Relaxed structures: P-6m2 LiPd(10-10) on P63/mmc Zr2InN(0001)

4 cells of LiPd(10-10) on 5 of Zr2InN(0001), with [1-210] along [1-100]; the film is strained by +3.1% and −0.5% in the plane and −1.4% along its normal. The learned potential PET-MAD placed the film on the substrate, for up to three pairs of terminations. DFT then relaxed up to 6 Å on each side of the interface, with the rest of the substrate held and the rest of the film rigid, and the same atoms of each slab alone.

The interface (10 In, 20 Li, 10 N, 20 Pd and 20 Zr atoms), relaxed in r2SCAN+rVV10:
80
Lattice="0 5.6905 0 -8.2135 -2.8452 0 0 0 38.4" pbc="T T F"
In -4.933 -0.96 6.777
In -6.575 1.886 6.777
In -3.29 1.886 6.777
In -0.005 1.886 6.777
In -1.647 4.731 6.777
Zr -6.573 -1.897 9.271
Zr -4.931 0.948 9.271
Zr -1.645 0.948 9.271
Zr -3.288 3.793 9.271
Zr -0.003 3.793 9.271
N -6.571 -0.001 10.493
N -3.286 -0.001 10.493
N 0 0 10.493
N -4.928 2.845 10.493
N -1.643 2.845 10.493
Zr -4.928 -0.948 11.764
Zr -6.571 1.897 11.764
Zr -3.285 1.897 11.764
Zr 0 1.897 11.764
Zr -1.643 4.742 11.764
In -6.571 -1.897 14.232
In -4.928 0.948 14.232
In -1.643 0.948 14.232
In -3.285 3.794 14.232
In 0 3.794 14.232
Zr -8.208 -0.965 16.703
Zr -4.923 -0.97 16.703
Zr -6.578 1.884 16.701
Zr -3.287 1.889 16.704
Zr -1.651 4.722 16.701
N -6.568 -0.028 17.929
N -3.284 -0.05 17.937
N -1.639 2.849 17.919
N -4.93 2.851 17.92
N -0.002 5.667 17.929
Zr -4.931 0.92 19.14
Zr -1.637 0.922 19.143
Zr -6.545 -1.925 19.21
Zr -0.023 3.769 19.197
Zr -3.287 3.759 19.262
Pd -5.254 -0.588 21.356
Pd -1.15 2.345 21.363
Pd -5.311 2.358 21.365
Pd -1.229 5.105 21.359
Li -3.24 0.914 21.899
Li -7.379 -1.983 22.078
Li -7.304 0.873 22.051
Li -3.235 3.704 22.197
Pd -5.295 0.875 23.731
Pd -1.176 0.873 23.736
Pd -5.283 3.722 23.794
Pd -1.188 3.72 23.789
Li -3.235 -0.516 24.447
Li -7.342 -0.548 24.454
Li -7.341 2.291 24.459
Li -3.236 2.267 24.463
Pd -5.288 -0.537 26.109
Pd -5.287 2.289 26.11
Pd -1.181 2.289 26.109
Pd -1.181 5.151 26.109
Li -7.341 -1.972 26.85
Li -7.341 0.873 26.85
Li -3.234 0.873 26.85
Li -3.234 3.718 26.85
Pd -5.284 0.877 28.457
Pd -1.177 0.877 28.457
Pd -5.284 3.722 28.457
Pd -1.177 3.722 28.457
Li -7.339 -0.545 29.229
Li -3.232 -0.545 29.229
Li -7.339 2.3 29.229
Li -3.232 2.3 29.229
Pd -5.286 -0.543 30.783
Pd -5.286 2.303 30.783
Pd -1.179 2.303 30.783
Pd -1.179 5.148 30.783
Li -7.34 -1.967 31.688
Li -7.34 0.878 31.688
Li -3.233 0.878 31.688
Li -3.233 3.723 31.688

The strained slab of P-6m2 LiPd(10-10) alone (20 Li and 20 Pd atoms), relaxed in r2SCAN+rVV10:
40
Lattice="0 5.6905 0 -8.2135 -2.8452 0 0 0 24" pbc="T T F"
Pd -5.291 -0.57 6.934
Pd -5.29 2.274 6.934
Pd -1.184 2.275 6.934
Pd -1.183 5.12 6.934
Li -7.344 -1.993 7.172
Li -7.343 0.852 7.174
Li -3.237 0.853 7.18
Li -3.237 3.698 7.173
Pd -5.291 0.852 9.198
Pd -1.184 0.852 9.198
Pd -5.29 3.697 9.198
Pd -1.184 3.697 9.198
Li -7.343 -0.571 9.712
Li -3.236 -0.571 9.714
Li -7.343 2.275 9.712
Li -3.236 2.275 9.714
Pd -5.29 -0.571 11.485
Pd -5.29 2.275 11.485
Pd -1.183 2.275 11.485
Pd -1.184 5.12 11.485
Li -7.343 -1.996 12.191
Li -7.343 0.849 12.191
Li -3.236 0.849 12.191
Li -3.236 3.695 12.191
Pd -5.286 0.853 13.798
Pd -1.179 0.853 13.798
Pd -5.286 3.699 13.798
Pd -1.179 3.699 13.798
Li -7.341 -0.569 14.569
Li -3.234 -0.569 14.569
Li -7.341 2.276 14.569
Li -3.234 2.276 14.569
Pd -5.288 -0.567 16.124
Pd -5.288 2.279 16.124
Pd -1.181 2.279 16.124
Pd -1.181 5.124 16.124
Li -7.342 -1.991 17.029
Li -7.342 0.854 17.029
Li -3.236 0.854 17.029
Li -3.236 3.7 17.029

The interface (10 In, 20 Li, 10 N, 20 Pd and 20 Zr atoms), relaxed in r2SCAN+rVV10:
80
Lattice="0 5.6905 0 -8.2135 -2.8452 0 0 0 38.4" pbc="T T F"
Zr -8.204 -0.951 6.865
Zr -4.919 -0.951 6.865
Zr -6.562 1.895 6.865
Zr -3.276 1.895 6.865
Zr -1.633 4.74 6.865
N -6.565 -0.001 8.162
N -3.28 -0.001 8.162
N -8.208 2.844 8.162
N -4.922 2.844 8.162
N -1.637 2.844 8.162
Zr -6.566 -1.898 9.353
Zr -8.209 0.948 9.353
Zr -4.924 0.948 9.353
Zr -1.638 0.948 9.353
Zr -3.281 3.793 9.353
In -4.928 -0.948 11.819
In -6.571 1.897 11.819
In -3.285 1.897 11.819
In 0 1.897 11.819
In -1.643 4.742 11.819
Zr -6.571 -1.897 14.287
Zr -4.928 0.948 14.287
Zr -1.643 0.948 14.287
Zr -3.285 3.794 14.287
Zr 0 3.794 14.287
N -6.569 0.009 15.535
N -3.291 -0.003 15.532
N -4.919 2.839 15.526
N -1.631 2.847 15.531
N -0.001 5.682 15.527
Zr -8.2 -0.965 16.764
Zr -4.938 -0.964 16.765
Zr -6.567 1.904 16.779
Zr -3.268 1.889 16.767
Zr -1.653 4.735 16.771
In -8.205 0.923 19.152
In -4.925 0.924 19.157
In -3.301 3.75 19.245
In -1.62 0.906 19.266
In -6.569 -1.94 19.413
Pd -4.557 -0.617 21.308
Pd -0.286 2.225 21.307
Pd -4.445 2.333 21.339
Pd -0.378 5.188 21.34
Li -6.527 0.907 21.803
Li -2.489 0.839 21.993
Li -2.342 3.694 21.962
Li -6.517 -2.014 22.179
Pd -4.485 0.857 23.662
Pd -0.379 0.871 23.713
Pd -4.443 3.716 23.709
Pd -0.342 3.704 23.657
Li -2.407 -0.564 24.372
Li -6.518 -0.531 24.369
Li -6.518 2.257 24.389
Li -2.416 2.286 24.368
Pd -4.462 -0.549 26.027
Pd -4.464 2.28 26.025
Pd -0.358 2.299 26.026
Pd -0.354 5.125 26.026
Li -6.516 -1.982 26.771
Li -6.516 0.863 26.771
Li -2.409 0.863 26.771
Li -2.409 3.709 26.771
Pd -4.459 0.867 28.378
Pd -0.352 0.867 28.378
Pd -4.459 3.713 28.378
Pd -0.352 3.713 28.378
Li -6.514 -0.555 29.149
Li -2.407 -0.555 29.149
Li -6.514 2.29 29.149
Li -2.407 2.29 29.149
Pd -4.46 -0.553 30.704
Pd -4.46 2.293 30.704
Pd -0.354 2.293 30.704
Pd -0.354 5.138 30.704
Li -6.515 -1.977 31.609
Li -6.515 0.868 31.609
Li -2.408 0.868 31.609
Li -2.408 3.714 31.609
